Relaxed point defects in MgHgCd2Se4 (I-42m)

Each is one defect in a periodic cell, named by the atoms that it adds and removes. Nearby atoms may have rearranged, and its site needn't be the most stable one. Unless it was free, the lattice is the bulk crystal's, which may come from another functional.

Mg in place of one Se atom (Cd12Hg6Mg7Se23, charge -4), relaxed in r2SCAN+rVV10:
48
Lattice="3.0289 -9.0866 -6.0833 3.0289 9.0866 -6.0833 9.0866 -3.0289 6.0833" pbc="T T T"
Cd 8.611 0.038 -9.508
Cd 6.393 2.03 -9.388
Cd 6.145 -3.026 -9
Se 4.249 -4.326 -7.598
Se 7.724 -1.64 -7.43
Se 4.511 1.518 -7.4
Mg 9.205 -3.068 -5.96
Hg 6.129 -0.086 -5.973
Mg 3.079 3.089 -6.032
Mg 3.142 -5.892 -5.809
Mg 3.521 -8.908 -5.489
Hg 5.724 -6.919 -5.447
Se 7.571 -4.551 -4.752
Se 10.692 -1.483 -4.615
Se 7.715 1.59 -4.572
Se 4.535 4.564 -4.567
Se 13.808 -4.465 -4.516
Se 4.464 -1.581 -4.523
Cd 8.913 -6.093 -3.126
Cd 6.01 -3.277 -3.085
Cd 12.215 -2.947 -3.033
Cd 9.133 -0.055 -3.042
Cd 3.053 0.039 -2.96
Cd 6.116 3.081 -3.048
Se 7.315 -7.632 -1.712
Se 4.455 -4.924 -1.74
Se 10.47 -4.449 -1.676
Se 7.428 -1.513 -1.595
Se 4.661 1.528 -1.55
Se 10.675 1.465 -1.49
Se 7.631 4.635 -1.487
Se 1.425 -1.292 -1.364
Se 10.994 -10.773 -1.34
Hg 9.166 -8.86 -0.225
Hg 3.267 -3.013 -0.21
Mg 6.048 -6.083 -0.145
Mg 11.962 -5.713 -0.107
Mg 5.974 -0.046 -0.076
Hg 8.998 -2.958 0.027
Hg 9.146 3.065 0.145
Se 7.441 1.41 1.443
Se 10.659 -7.207 1.463
Se 7.463 -4.625 1.454
Se 10.664 -1.441 1.487
Se 4.673 -1.458 1.582
Cd 9.038 0.012 2.985
Cd 6.196 -2.914 3.105
Cd 9.09 -5.892 3.16

Mg in place of one Se atom (Cd12Hg6Mg7Se23, charge +3, atomic moments summing to 0.5 μB), relaxed in r2SCAN+rVV10:
48
Lattice="3.0289 -9.0866 -6.0833 3.0289 9.0866 -6.0833 9.0866 -3.0289 6.0833" pbc="T T T"
Cd 6.05 -3.147 -9.191
Cd 5.6 3.405 -8.88
Cd 9.418 -0.488 -8.843
Se 4.496 -4.562 -7.6
Se 7.511 -1.629 -7.586
Se 4.479 1.483 -7.636
Mg 3.088 -3.036 -6.164
Mg 9.02 -3.098 -6.146
Mg 9.013 2.967 -6.064
Hg 5.847 -6.234 -6.035
Hg 6.067 0.036 -6.028
Hg 12.208 -0.364 -5.931
Hg 5.686 6.146 -5.931
Se 13.719 -4.487 -4.581
Se 4.479 -1.561 -4.645
Se 10.409 -1.603 -4.595
Se 7.587 1.554 -4.554
Se 4.462 4.333 -4.607
Se 7.641 -4.479 -4.473
Mg 6.031 -6.076 -3.26
Cd 9 5.958 -3.186
Cd 12.056 -3.042 -3.122
Cd 3.076 0.053 -3.128
Cd 9.318 -6.039 -3.044
Cd 6.1 -2.784 -3.047
Cd 9.085 0.054 -3.001
Cd 6.058 3.002 -2.966
Se 10.568 -10.65 -1.694
Se 1.488 -1.532 -1.694
Se 7.466 -7.488 -1.641
Se 4.641 -4.621 -1.64
Se 10.7 -4.548 -1.465
Se 4.512 1.474 -1.473
Se 10.689 1.489 -1.52
Se 7.536 4.585 -1.496
Se 7.561 -1.405 -1.445
Mg 11.757 5.69 -0.469
Mg 12.056 -0.095 -0.076
Hg 9.071 -3.04 -0.01
Mg 6.036 0.05 -0.044
Hg 9.126 3.028 -0.001
Se 10.575 -7.541 1.288
Se 4.551 -1.545 1.32
Se 7.486 -4.626 1.391
Se 7.539 1.461 1.433
Se 10.624 -1.497 1.462
Cd 9.015 -6.118 2.885
Cd 9.118 0.025 2.95

Mg in place of one Se atom (Cd12Hg6Mg7Se23, charge -1, atomic moments summing to 0.5 μB), relaxed in r2SCAN+rVV10:
48
Lattice="3.0289 -9.0866 -6.0833 3.0289 9.0866 -6.0833 9.0866 -3.0289 6.0833" pbc="T T T"
Cd 6.11 -2.879 -9.075
Cd 8.231 0.615 -9.089
Se 4.472 -4.317 -7.633
Se 7.684 -1.52 -7.492
Se 4.489 1.613 -7.545
Hg 5.979 -0.055 -6.076
Mg 3.043 3.078 -6.056
Mg 3.07 -8.839 -6.023
Mg 8.954 -3.115 -5.956
Hg 4.732 -6.522 -5.896
Hg 6.264 6.016 -5.898
Se 7.348 -4.724 -4.801
Se 13.754 -4.312 -4.564
Se 4.444 -1.625 -4.564
Se 10.531 -1.587 -4.592
Se 7.594 1.588 -4.583
Se 4.496 4.544 -4.521
Cd 3.367 -6.343 -3.117
Cd 8.892 -6.016 -3.133
Cd 6.119 -3.149 -3.12
Cd 3.094 0.051 -3.093
Cd 9.13 0.053 -3.071
Cd 12.081 -2.981 -2.961
Cd 6.076 3.05 -2.999
Cd 9.129 6.08 -2.953
Se 7.609 -1.54 -1.592
Se 10.626 -10.529 -1.473
Se 7.406 -7.539 -1.549
Se 4.602 -4.566 -1.458
Se 10.559 -4.629 -1.548
Se 10.659 1.533 -1.462
Se 7.496 4.652 -1.457
Se 1.532 -1.374 -1.371
Se 4.631 1.417 -1.412
Mg 6.279 -0.04 -0.072
Hg 8.993 -8.93 0.031
Mg 12.022 -6.065 -0.015
Mg 6.095 -6.023 0.03
Hg 9.145 -3.023 0.021
Hg 9.15 3.168 0.065
Mg 3.06 0.164 0.226
Se 10.642 -1.402 1.537
Se 7.54 1.56 1.465
Se 10.745 -7.621 1.606
Se 7.572 -4.573 1.577
Se 4.693 -1.267 1.589
Cd 9.191 -6.079 3.073
Cd 9.084 0.142 3.063

Hg in place of one Se atom (Cd12Hg7Mg6Se23, charge -2), relaxed in r2SCAN+rVV10:
48
Lattice="3.0289 -9.0866 -6.0833 3.0289 9.0866 -6.0833 9.0866 -3.0289 6.0833" pbc="T T T"
Cd 6.063 -2.962 -9.253
Cd 8.821 0.433 -8.62
Se 4.467 -4.353 -7.731
Se 4.677 1.645 -7.745
Se 7.593 -1.667 -7.51
Mg 3.114 3.021 -6.242
Mg 3.053 -3.075 -6.063
Mg 9.156 -3.055 -6.072
Hg 5.935 -0.046 -6.138
Hg 5.377 -5.873 -5.462
Hg 4.299 -8.477 -4.919
Se 13.518 -4.566 -4.729
Se 4.497 4.499 -4.668
Se 10.611 -1.533 -4.618
Se 7.574 1.572 -4.633
Se 7.748 -4.424 -4.522
Se 4.508 -1.589 -4.529
Cd 9.066 0.01 -3.112
Cd 9.148 -5.979 -2.984
Cd 6.185 -3 -2.993
Cd 12.178 -2.979 -3.037
Cd 3.1 0.108 -3.038
Cd 5.928 2.94 -3.026
Cd 4.035 -6.405 -2.907
Se 1.499 -1.628 -1.793
Se 10.598 -10.641 -1.694
Se 10.655 1.47 -1.577
Se 7.49 4.583 -1.612
Se 10.719 -4.515 -1.423
Se 7.503 -1.323 -1.424
Se 4.366 1.655 -1.368
Se 7.774 -7.45 -1.253
Se 4.707 -4.388 -1.288
Mg 11.763 5.606 -0.567
Hg 8.91 2.914 -0.056
Hg 9.052 -2.985 0.005
Mg 5.841 0.088 -0.033
Hg 9.376 -9.088 0.144
Mg 6.124 -6 0.077
Hg 2.988 -2.813 0.103
Se 10.722 -1.413 1.406
Se 7.411 1.416 1.497
Se 7.58 -4.556 1.595
Se 11.056 -7.775 1.65
Se 4.347 -1.156 1.66
Cd 9.216 -6.33 2.801
Cd 5.882 -2.917 2.879
Cd 9.16 0.054 2.97

Hg in place of one Se atom (Cd12Hg7Mg6Se23, charge -4), relaxed in r2SCAN+rVV10:
48
Lattice="3.0289 -9.0866 -6.0833 3.0289 9.0866 -6.0833 9.0866 -3.0289 6.0833" pbc="T T T"
Cd 7.918 -0.251 -9.873
Cd 6.174 -2.955 -9.157
Se 4.317 -4.178 -7.778
Se 4.567 1.643 -7.623
Se 7.685 -1.577 -7.465
Hg 4.332 -6.547 -6.188
Hg 5.996 -0.023 -6.125
Mg 3.145 -9.044 -6.038
Mg 9.236 -2.964 -6.021
Se 4.496 4.523 -4.681
Se 13.667 -4.472 -4.649
Se 10.69 -1.466 -4.559
Se 7.639 1.57 -4.642
Hg 6.583 -7.123 -4.488
Se 7.748 -4.289 -4.527
Se 4.477 -1.544 -4.535
Cd 3.7 -6.696 -3.31
Cd 9.057 -0.021 -3.061
Cd 5.986 2.972 -3.111
Cd 9.005 6.074 -3.08
Cd 6.088 -3.035 -2.981
Cd 12.176 -3.011 -2.996
Cd 3.013 0.07 -3.017
Cd 9.028 -5.992 -2.947
Se 4.568 -4.688 -1.592
Se 1.407 -1.468 -1.584
Se 10.586 -10.724 -1.497
Se 7.542 -7.629 -1.477
Se 10.586 1.501 -1.513
Se 4.428 1.652 -1.522
Se 7.459 4.567 -1.55
Se 10.6 -4.47 -1.419
Se 7.375 -1.294 -1.435
Mg 6.106 -6.079 -0.098
Hg 3.171 -2.973 -0.105
Mg 12.103 0.027 -0.07
Hg 9.267 -8.817 0.042
Mg 12.044 -5.988 0.049
Hg 8.96 -2.894 0.009
Mg 5.749 0.135 0.03
Hg 8.962 3.049 0.118
Se 7.482 -4.601 1.471
Se 10.619 -1.386 1.479
Se 7.381 1.426 1.522
Se 4.475 -1.412 1.612
Se 10.881 -7.574 1.685
Cd 9.101 -6.118 2.965
Cd 9.009 0.022 3.073

Hg in place of one Se atom (Cd12Hg7Mg6Se23, charge -1, atomic moments summing to 0.5 μB), relaxed in r2SCAN+rVV10:
48
Lattice="3.0289 -9.0866 -6.0833 3.0289 9.0866 -6.0833 9.0866 -3.0289 6.0833" pbc="T T T"
Cd 6.056 -3.031 -9.196
Cd 9.155 -0.087 -8.855
Se 4.727 1.665 -7.787
Se 4.49 -4.413 -7.635
Se 7.568 -1.657 -7.496
Mg 3.138 3.005 -6.234
Mg 9.157 -3.059 -6.088
Mg 3.05 -2.97 -6.126
Hg 6.001 0.039 -6.083
Mg 9.075 3.032 -6.053
Hg 5.991 6.107 -6.022
Hg 5.353 -5.693 -5.26
Hg 4.39 -8.359 -4.767
Se 13.565 -4.583 -4.657
Se 10.582 -1.53 -4.62
Se 7.561 1.611 -4.55
Se 4.493 4.447 -4.611
Se 7.747 -4.415 -4.532
Se 4.516 -1.547 -4.547
Cd 3.521 -5.975 -3.17
Cd 12.19 -2.949 -3.071
Cd 9.087 0.027 -3.091
Cd 9.16 -5.984 -3.007
Cd 6.196 -2.953 -3.008
Cd 3.142 0.113 -2.984
Cd 5.897 2.938 -2.907
Se 1.519 -1.592 -1.712
Se 10.636 -10.671 -1.63
Se 7.528 4.563 -1.561
Se 7.586 -7.465 -1.451
Se 10.7 -4.462 -1.482
Se 10.67 1.465 -1.535
Se 4.701 -4.439 -1.381
Se 7.524 -1.314 -1.434
Se 4.316 1.665 -1.25
Mg 11.828 5.636 -0.422
Hg 9.167 -9.091 -0.021
Hg 9.084 -2.935 0.022
Mg 5.909 0.117 -0.04
Hg 8.952 2.902 -0.008
Se 10.796 -7.61 1.444
Se 10.762 -1.427 1.435
Se 7.584 -4.614 1.466
Se 4.554 -1.412 1.519
Se 7.459 1.397 1.546
Cd 9.14 -6.215 2.885
Cd 6.032 -3.065 2.93
Cd 9.191 0.013 3.02

Hg in place of one Se atom (Cd12Hg7Mg6Se23, charge -3, atomic moments summing to 0.5 μB), relaxed in r2SCAN+rVV10:
48
Lattice="3.0289 -9.0866 -6.0833 3.0289 9.0866 -6.0833 9.0866 -3.0289 6.0833" pbc="T T T"
Cd 8.06 0.002 -9.695
Cd 6.148 -2.965 -9.165
Se 4.351 -4.23 -7.75
Se 4.519 1.623 -7.573
Se 7.658 -1.562 -7.506
Hg 4.493 -6.724 -6.408
Mg 3.077 -9.012 -6.053
Mg 9.252 -2.923 -6.067
Hg 6.003 -0.018 -6.097
Mg 3.007 -2.999 -6.014
Se 4.498 4.519 -4.666
Se 13.672 -4.45 -4.626
Se 10.689 -1.465 -4.553
Se 7.643 1.566 -4.63
Hg 6.578 -6.864 -4.463
Se 7.825 -4.219 -4.488
Se 4.474 -1.541 -4.515
Cd 3.43 -6.732 -3.417
Cd 9.045 -0.04 -3.053
Cd 6.002 2.982 -3.097
Cd 6.07 -3.037 -2.984
Cd 12.147 -3.018 -2.976
Cd 2.999 0.05 -2.982
Cd 9.079 -5.961 -2.908
Se 4.585 -4.8 -1.681
Se 7.478 4.583 -1.558
Se 10.532 -10.699 -1.537
Se 7.549 -7.638 -1.513
Se 1.429 -1.497 -1.505
Se 10.598 1.476 -1.513
Se 4.468 1.624 -1.515
Se 10.634 -4.49 -1.362
Se 7.396 -1.343 -1.418
Hg 3.207 -3.127 -0.165
Mg 6.125 -6.102 -0.09
Hg 9.235 -8.838 0.046
Hg 8.972 -2.921 0.045
Mg 12.08 0.016 -0.018
Mg 5.797 0.108 0.016
Hg 9.016 3.048 0.058
Se 7.465 -4.599 1.503
Se 4.344 -1.392 1.513
Se 10.602 -1.398 1.527
Se 7.38 1.485 1.498
Se 10.881 -7.612 1.684
Cd 9.112 -6.104 3.004
Cd 5.899 -2.953 2.951
Cd 8.964 0.059 3.053

Cd in place of one Se atom (Cd13Hg6Mg6Se23, charge +4), relaxed in r2SCAN+rVV10:
48
Lattice="3.0289 -9.0866 -6.0833 3.0289 9.0866 -6.0833 9.0866 -3.0289 6.0833" pbc="T T T"
Cd 6.306 -2.95 -9.255
Cd 9.373 -0.387 -8.709
Cd 5.751 3.456 -8.669
Se 4.501 -4.54 -7.622
Se 4.556 1.517 -7.551
Se 7.545 -1.604 -7.408
Hg 6.562 -5.718 -6.385
Mg 3.159 -2.837 -6.107
Mg 3.07 2.962 -6.053
Mg 9.126 -3.063 -6.021
Hg 6.03 5.911 -5.959
Hg 11.662 0.11 -5.936
Hg 6.13 0.175 -5.889
Se 4.557 -1.475 -4.567
Se 7.664 -4.462 -4.465
Se 13.697 -4.544 -4.507
Se 10.547 -1.624 -4.465
Se 7.769 1.601 -4.501
Se 4.555 4.337 -4.496
Cd 8.888 5.849 -3.295
Cd 9.24 -6.047 -3.072
Cd 12.17 -3.045 -2.989
Cd 6.062 -2.926 -3.047
Cd 2.986 -0.04 -3.04
Cd 12.018 3.074 -2.986
Cd 9.095 -0.029 -2.935
Cd 6.192 2.969 -2.925
Se 10.507 -10.682 -1.569
Se 7.534 -7.43 -1.59
Se 10.677 -4.578 -1.493
Se 4.691 -4.51 -1.457
Se 1.548 -1.588 -1.488
Se 7.503 -1.453 -1.455
Se 4.583 1.399 -1.524
Se 10.734 1.409 -1.472
Se 7.609 4.588 -1.41
Mg 11.659 5.523 -0.47
Cd 11.931 -9.064 -0.177
Hg 9.093 -3 -0.081
Mg 6.079 -6.056 0.002
Mg 6.05 0.002 0.014
Hg 9.181 2.941 0.012
Se 7.597 -4.604 1.439
Se 10.697 -1.56 1.448
Se 7.532 1.464 1.446
Se 10.692 -7.466 1.45
Se 4.519 -1.443 1.462
Cd 9.07 -0.116 2.773

Cd in place of one Se atom (Cd13Hg6Mg6Se23, charge -2), relaxed in r2SCAN+rVV10:
48
Lattice="3.0289 -9.0866 -6.0833 3.0289 9.0866 -6.0833 9.0866 -3.0289 6.0833" pbc="T T T"
Cd 6.471 2.35 -9.172
Cd 6.067 -3.084 -9.095
Se 7.636 -1.516 -7.674
Se 4.471 -4.512 -7.534
Se 4.448 1.551 -7.544
Mg 9.155 -2.902 -6.161
Hg 5.988 -0.121 -6.114
Cd 4.102 -6.787 -5.957
Mg 3.007 -3.073 -6.035
Hg 6.726 -6.847 -5.024
Se 7.643 1.53 -4.72
Se 4.474 4.542 -4.675
Se 13.61 -4.535 -4.572
Se 10.625 -1.482 -4.618
Se 7.778 -4.205 -4.533
Se 4.453 -1.593 -4.537
Cd 6.051 2.992 -3.206
Cd 9.026 -0.023 -3.09
Cd 5.641 -8.475 -2.99
Cd 9.088 -5.92 -3.016
Cd 6.044 -3.046 -2.972
Cd 12.074 -3.005 -3.019
Cd 2.988 0.045 -3.043
Se 4.608 1.519 -1.65
Se 10.461 -10.641 -1.642
Se 7.458 4.591 -1.589
Se 4.538 -4.669 -1.544
Se 1.408 -1.45 -1.519
Se 10.596 1.471 -1.542
Se 7.673 -7.496 -1.418
Se 10.666 -4.555 -1.4
Se 7.473 -1.409 -1.444
Mg 11.853 5.968 -0.165
Mg 6.112 -6.031 -0.058
Hg 3.151 -2.986 -0.054
Hg 8.988 3.03 -0.054
Hg 9.024 -2.994 0.026
Mg 5.888 0.036 -0.033
Mg 12.074 0.024 -0.026
Hg 9.285 -8.922 0.132
Se 7.49 -4.58 1.538
Se 10.597 -1.405 1.497
Se 7.423 1.496 1.464
Se 4.334 -1.269 1.558
Se 10.902 -7.627 1.744
Cd 5.839 -2.948 2.875
Cd 9.128 -6.108 3.004
Cd 9.019 0.081 3.026

Cd in place of one Se atom (Cd13Hg6Mg6Se23, charge -4), relaxed in r2SCAN+rVV10:
48
Lattice="3.0289 -9.0866 -6.0833 3.0289 9.0866 -6.0833 9.0866 -3.0289 6.0833" pbc="T T T"
Cd 8.076 -0.34 -9.778
Cd 6.148 -2.998 -9.156
Se 4.231 -4.196 -7.787
Se 4.599 1.651 -7.67
Se 7.631 -1.647 -7.423
Cd 4.523 -6.382 -6.261
Hg 5.984 0.007 -6.12
Mg 9.25 -2.974 -6
Mg 3.238 -8.971 -5.892
Se 4.503 4.526 -4.683
Se 13.684 -4.466 -4.625
Se 10.693 -1.456 -4.558
Se 7.631 1.569 -4.625
Hg 6.55 -7.12 -4.451
Se 7.736 -4.284 -4.523
Se 4.459 -1.533 -4.538
Cd 3.675 -6.787 -3.511
Cd 9.041 -0.043 -3.053
Cd 5.978 2.982 -3.096
Cd 6.033 -3.07 -2.979
Cd 12.164 -3.01 -2.99
Cd 2.971 0.057 -3.021
Cd 9.079 6.089 -3
Cd 9.006 -5.985 -2.937
Se 4.535 -4.812 -1.684
Se 7.533 -7.654 -1.488
Se 1.398 -1.427 -1.512
Se 7.31 -1.288 -1.452
Se 10.592 1.486 -1.521
Se 4.36 1.682 -1.523
Se 7.476 4.569 -1.536
Se 10.69 -10.704 -1.431
Se 10.571 -4.453 -1.419
Hg 3.237 -3.029 -0.17
Mg 6.087 -6.097 -0.113
Mg 12.135 0.023 -0.09
Hg 9.292 -8.794 0.04
Hg 8.904 -2.872 0.001
Mg 5.704 0.161 0.034
Mg 11.99 -5.961 0.073
Hg 9.016 3.046 0.092
Se 10.617 -1.383 1.444
Se 7.456 -4.605 1.464
Se 7.363 1.468 1.49
Se 4.529 -1.472 1.61
Se 10.854 -7.529 1.718
Cd 9.096 -6.053 3.001
Cd 8.956 0.004 2.994

Cd in place of one Se atom (Cd13Hg6Mg6Se23, charge +3, atomic moments summing to 0.5 μB), relaxed in r2SCAN+rVV10:
48
Lattice="3.0289 -9.0866 -6.0833 3.0289 9.0866 -6.0833 9.0866 -3.0289 6.0833" pbc="T T T"
Cd 6.173 -3.02 -9.188
Cd 9.374 -0.38 -8.761
Cd 5.841 3.311 -8.817
Se 4.435 -4.48 -7.627
Se 4.523 1.51 -7.575
Se 7.541 -1.607 -7.466
Hg 6.343 -5.847 -6.276
Mg 3.044 2.983 -6.086
Mg 9.084 3.04 -6.063
Mg 9.074 -3.084 -6.038
Hg 11.823 0.047 -6.013
Hg 6.021 5.932 -5.983
Hg 6.103 0.112 -5.937
Cd 3.394 -6.374 -5.805
Se 4.506 -1.524 -4.605
Se 7.605 -4.494 -4.494
Se 13.68 -4.535 -4.533
Se 10.506 -1.6 -4.533
Se 7.694 1.599 -4.52
Se 4.512 4.382 -4.528
Cd 9.175 -6.072 -3.071
Cd 3.015 0.005 -3.086
Cd 12.119 -3.024 -3.045
Cd 6.043 -2.935 -3.046
Cd 9.097 -0.001 -2.973
Cd 6.149 3.029 -2.954
Se 7.5 -7.453 -1.559
Se 10.626 -10.568 -1.464
Se 4.655 -4.535 -1.478
Se 10.616 -4.543 -1.528
Se 1.571 -1.542 -1.51
Se 7.498 -1.436 -1.484
Se 4.574 1.439 -1.519
Se 10.724 1.45 -1.504
Se 7.594 4.63 -1.449
Mg 11.81 5.655 -0.345
Mg 12.129 -5.901 -0.058
Hg 9.059 -2.988 -0.04
Mg 6.048 0.016 0.001
Hg 9.143 2.98 -0.031
Se 10.681 -7.538 1.378
Se 7.527 1.479 1.44
Se 7.591 -4.611 1.475
Se 4.574 -1.477 1.463
Se 10.654 -1.498 1.462
Cd 6.04 -3.102 2.932
Cd 9.079 -0.021 2.88
Cd 9.099 -6.049 3.049

Cd in place of one Se atom (Cd13Hg6Mg6Se23, charge -1, atomic moments summing to 0.5 μB), relaxed in r2SCAN+rVV10:
48
Lattice="3.0289 -9.0866 -6.0833 3.0289 9.0866 -6.0833 9.0866 -3.0289 6.0833" pbc="T T T"
Cd 6.121 -3.044 -9.156
Cd 9.355 -0.112 -8.934
Se 4.595 1.607 -7.684
Se 4.365 -4.361 -7.646
Se 7.614 -1.517 -7.592
Hg 6.066 5.909 -6.198
Cd 3.963 -6.499 -6.096
Mg 9.076 -3.015 -6.083
Hg 6.007 0.035 -6.038
Se 7.526 -4.45 -4.704
Hg 6.279 -7.109 -4.58
Se 13.671 -4.49 -4.581
Se 4.445 -1.517 -4.565
Se 10.58 -1.535 -4.615
Se 7.599 1.609 -4.576
Se 4.489 4.443 -4.607
Cd 3.353 -6.415 -3.323
Cd 8.999 -5.932 -3.093
Cd 6.067 -3.035 -3.072
Cd 9.076 0.009 -3.082
Cd 9.027 6.002 -3.125
Cd 12.116 -2.989 -3.026
Cd 3.041 0.099 -3
Cd 5.96 2.945 -2.953
Se 10.554 -10.609 -1.615
Se 4.61 -4.715 -1.621
Se 10.557 -4.475 -1.518
Se 1.469 -1.417 -1.467
Se 7.434 -1.369 -1.531
Se 10.647 1.478 -1.526
Se 7.487 4.597 -1.521
Se 4.343 1.654 -1.37
Se 7.707 -7.5 -1.334
Mg 12.147 -0.012 -0.085
Mg 5.878 0.087 -0.094
Mg 11.952 6.028 -0.116
Mg 6.067 -6.063 -0.019
Mg 12.029 -5.922 -0.04
Hg 8.997 -2.896 -0.007
Hg 9.051 3.024 -0.025
Hg 9.279 -8.989 0.196
Se 4.568 -1.555 1.399
Se 7.391 1.516 1.423
Se 7.541 -4.598 1.467
Se 10.647 -1.41 1.459
Se 10.821 -7.435 1.649
Cd 9.026 0.105 2.903
Cd 9.106 -6.007 3.062

Cd in place of one Se atom (Cd13Hg6Mg6Se23, charge -3, atomic moments summing to 0.5 μB), relaxed in r2SCAN+rVV10:
48
Lattice="3.0289 -9.0866 -6.0833 3.0289 9.0866 -6.0833 9.0866 -3.0289 6.0833" pbc="T T T"
Cd 8.225 -0.024 -9.501
Cd 6.123 -3 -9.18
Se 4.299 -4.273 -7.766
Se 4.556 1.653 -7.631
Se 7.584 -1.64 -7.447
Cd 4.733 -6.613 -6.505
Mg 9.267 -2.932 -6.055
Hg 5.963 0.025 -6.099
Mg 3.146 -8.921 -5.952
Se 4.494 4.513 -4.677
Se 13.692 -4.43 -4.613
Se 10.693 -1.459 -4.553
Se 7.628 1.564 -4.62
Se 4.469 -1.551 -4.524
Hg 6.509 -6.786 -4.379
Se 7.85 -4.195 -4.442
Cd 3.475 -6.821 -3.624
Cd 9.033 -0.052 -3.053
Cd 5.984 2.991 -3.092
Cd 6.041 -3.053 -2.961
Cd 12.146 -3.012 -2.964
Cd 2.957 0.01 -3.013
Cd 9.083 -5.972 -2.896
Se 4.551 -4.864 -1.744
Se 7.481 4.582 -1.558
Se 10.59 -10.693 -1.505
Se 7.539 -7.66 -1.511
Se 1.405 -1.46 -1.459
Se 10.593 1.464 -1.515
Se 4.393 1.632 -1.531
Se 10.633 -4.494 -1.356
Se 7.357 -1.327 -1.418
Hg 3.222 -3.144 -0.211
Mg 6.09 -6.11 -0.11
Hg 8.935 -2.927 0.034
Mg 12.098 -0.002 -0.046
Mg 5.755 0.128 0.019
Hg 9.055 3.069 0.046
Hg 9.26 -8.834 0.051
Mg 12.066 -6.043 0.088
Se 7.442 -4.613 1.493
Se 4.362 -1.417 1.517
Se 10.596 -1.405 1.495
Se 7.365 1.514 1.467
Se 10.864 -7.596 1.717
Cd 9.103 -6.075 3.03
Cd 5.938 -2.941 2.984
Cd 8.914 0.034 2.991

One Mg vacancy (Cd32Hg16Mg15Se64, charge -2), relaxed in r2SCAN+rVV10:
127
Lattice="12.1154 12.1154 0 -12.1154 12.1154 0 0 12.1154 12.1667" pbc="T T T"
Mg 6.057 6.062 0.005
Hg 3.04 9.074 0.011
Mg 0.002 12.122 0.001
Mg 6.096 12.123 0.001
Hg -3.036 15.151 0.009
Mg 0.001 18.218 0.005
Hg -9.211 15.005 0.153
Hg -2.905 21.324 0.177
Se -10.814 13.406 1.38
Se -1.282 22.94 1.36
Se -1.461 4.563 1.478
Se -4.589 7.522 1.51
Se 1.465 7.516 1.502
Se -7.547 10.652 1.484
Se -1.462 10.651 1.496
Se 4.604 10.657 1.497
Se -4.596 13.578 1.502
Se 1.469 13.583 1.504
Se 7.561 13.587 1.486
Se -7.533 16.695 1.47
Se -1.459 16.718 1.498
Se 4.599 16.714 1.504
Se -4.582 19.649 1.482
Se 1.471 19.676 1.49
Cd -2.997 6.026 3.019
Cd -6.084 9.107 3.02
Cd -9.159 12.186 2.962
Cd -12.038 15.064 2.953
Cd -6.08 15.148 3.038
Cd 6.087 15.118 3.018
Cd -9.073 18.151 3.039
Cd -3.034 18.187 3.045
Cd 3.01 18.202 3.019
Cd -6.039 21.197 3.045
Cd -0.081 21.278 2.958
Cd -2.937 24.159 2.951
Cd 0.004 9.078 3.053
Cd -3.028 12.117 3.054
Cd 3.038 12.111 3.055
Cd -0.005 15.146 3.054
Se -1.57 7.621 4.594
Se -4.495 10.545 4.587
Se 1.559 10.559 4.596
Se -7.634 13.67 4.582
Se -1.557 13.675 4.605
Se 4.497 13.691 4.592
Se -10.561 16.597 4.571
Se -4.496 16.607 4.585
Se 1.572 16.615 4.585
Se 7.624 16.611 4.581
Se -7.624 19.742 4.59
Se 4.495 19.74 4.59
Se -1.555 19.752 4.58
Se -4.474 22.687 4.567
Se 1.571 22.658 4.558
Se -1.569 25.808 4.562
Hg 0.002 24.227 6.01
Mg -3.015 9.104 6.103
Hg -6.056 12.122 6.088
Mg -9.086 15.15 6.075
Mg -3.027 15.15 6.095
Mg 3.019 15.141 6.099
Mg 9.099 15.14 6.068
Hg -12.1 18.167 6.087
Hg -6.058 18.17 6.088
Hg -0.013 18.167 6.088
Hg 6.061 18.169 6.087
Mg -9.085 21.21 6.097
Mg -3.03 21.21 6.074
Mg 3.019 21.217 6.069
Hg -6.056 24.212 6.085
Hg 0 12.106 6.164
Se -1.567 10.54 7.618
Se -4.478 13.67 7.592
Se 1.574 13.689 7.605
Se -7.622 16.609 7.59
Se -1.551 16.597 7.6
Se 4.496 16.61 7.587
Se -4.492 19.745 7.582
Se 1.574 19.735 7.578
Se 7.626 19.74 7.583
Se -10.559 19.753 7.594
Se -7.635 22.684 7.6
Se -1.556 22.675 7.572
Se 4.499 22.658 7.586
Se -4.494 25.805 7.576
Se 1.561 25.792 7.568
Se -1.571 28.73 7.586
Cd -6.034 15.151 9.132
Cd -9.077 18.193 9.135
Cd -3.04 18.153 9.128
Cd -6.079 21.194 9.132
Cd 0.001 21.197 9.116
Cd -3.034 24.227 9.115
Cd 3.033 24.233 9.116
Cd 0.008 27.265 9.118
Cd -2.953 12.184 9.212
Cd -0.07 15.06 9.213
Cd 3.004 18.141 9.151
Cd 6.093 21.225 9.155
Cd -12.033 21.273 9.221
Cd -9.175 24.152 9.215
Cd -6.082 27.232 9.15
Cd -3.004 30.318 9.156
Se -4.582 16.701 10.698
Se 1.469 16.674 10.688
Se -1.463 19.634 10.664
Se 4.594 19.637 10.66
Se -7.54 19.659 10.699
Se -4.599 22.772 10.672
Se 1.467 22.767 10.674
Se 7.557 22.764 10.694
Se -7.557 25.697 10.679
Se -1.466 25.7 10.667
Se 4.598 25.696 10.668
Se -4.596 28.827 10.666
Se 1.461 28.835 10.676
Se -1.471 31.791 10.69
Se -1.299 13.41 10.791
Se -10.831 22.942 10.809
Hg -2.899 15.014 12.014
Hg -9.218 21.339 12.024
Mg 0.003 18.144 12.162
Mg -6.058 18.182 12.163
Hg -3.037 21.19 12.161
Mg -6.091 24.238 12.165
Hg 3.039 27.267 12.164
